Relaxed crystal structures

Ce3N4 (I-43d), relaxed in r2SCAN:
{"group": "I-43d", "cell": {"a": 7.413}, "sites": [["Ce", "12a", 0.375, 0, 0.25], ["N", "16c", 0.0535, 0.0535, 0.0535]]}

La2N3 (I-43d), relaxed in r2SCAN:
{"group": "I-43d", "cell": {"a": 8.442}, "sites": [["La", "16c", 0.044, 0.044, 0.044], ["N", "24d", 0.2892, 0, 0.25]]}

NaBa4B3N6 (Im-3m), relaxed in PBEsol:
{"group": "Im-3m", "cell": {"a": 7.838}, "sites": [["Na", "2a", 0, 0, 0], ["Ba", "8c", 0.25, 0.25, 0.25], ["B", "6b", 0, 0.5, 0.5], ["N", "12e", 0.3274, 0, 0]]}

NaSr4B3N6 (Im-3m), relaxed in PBEsol:
{"group": "Im-3m", "cell": {"a": 7.485}, "sites": [["Na", "2a", 0, 0, 0], ["Sr", "8c", 0.25, 0.25, 0.25], ["B", "6b", 0, 0.5, 0.5], ["N", "12e", 0.3203, 0, 0]]}

LiBa4B3N6 (Im-3m), relaxed in PBEsol:
{"group": "Im-3m", "cell": {"a": 7.773}, "sites": [["Li", "2a", 0, 0, 0], ["Ba", "8c", 0.25, 0.25, 0.25], ["B", "6b", 0, 0.5, 0.5], ["N", "12e", 0.3258, 0, 0]]}

Sn3N4 (Fd-3m), relaxed in PBEsol:
{"group": "Fd-3m", "origin": 2, "cell": {"a": 9.041}, "sites": [["Sn", "8a", 0.125, 0.125, 0.125], ["Sn", "16d", 0.5, 0.5, 0.5], ["N", "32e", 0.2589, 0.2589, 0.2589]]}
